Crystal record: Cd2Fe2Ge2N (C2/m)

Cd2Fe2Ge2N was derived from Ca2Fe2Ge2N (C2/m; itself a constructed crystal) by replacing Ca by Cd.

PBEsol: plane-wave DFT (VASP), gave the structure

Computing times, on virtual CPUs of a shared Intel Xeon server
Method | k-points | One run
PBEsol (VASP) | 11×11×7 | not given
r2SCAN (GPAW) | 11×11×7 | 22 min on 8 CPUs
MS-PBEl (VASP) | 11×11×7 | not given
PBEsol+DMFT (w2dynamics) | 10×10×10 | not given
One run is the wall time to compute the 7-atom cell from scratch, at fixed geometry with those k-points, plus any analysis of its bands, orbitals and charges, which differs between methods. DMFT's k-points and times are for primitive cells, which can have fewer atoms, and one run covers its bands and all the iterations of its loop.

A machine-learned potential finds that this structure, once disturbed, distorts and gains at least 29 meV per atom. The properties listed below are for a state with no moment on Fe. The density of states is a broadened average over interpolated bands, and can be 20% or more from the value at the Fermi level itself.

Property | PBEsol
Formation energy (eV/atom) | 0.120
Volume per atom (Å³) | 15.18
Density of states at E_F (states/eV per atom) | 0.47

It has no band gap in PBEsol, and the states at the Fermi level are mainly Fe d. The machine-learned potential MACE-MPA-0 has no result, as it relaxes the crystal to another structure. Dynamical mean-field theory (PBEsol+DMFT in w2dynamics; U = 7.2 eV and J = 0.82 eV on Fe d; a static U of 6 eV on N p) describes the paramagnet at 600 K. Such results depend on U and J, and some true Mott insulators stay metals. The paramagnet is a Fermi liquid. It has a mass enhancement of 1.4 and no large unscreened d moment.

In PBEsol it is unstable against its elements.

The crystal is monoclinic, C2/m (No. 12), with a = 9.847 Å, b = 4.102 Å, c = 6.719 Å, β = 128.5°. Its sites are N 2a (0, 0, 0); Cd 4i (0.434, 0, 0.185); Fe 4i (0.195, 0, 0.291); Ge 4i (0.160, 0, 0.609).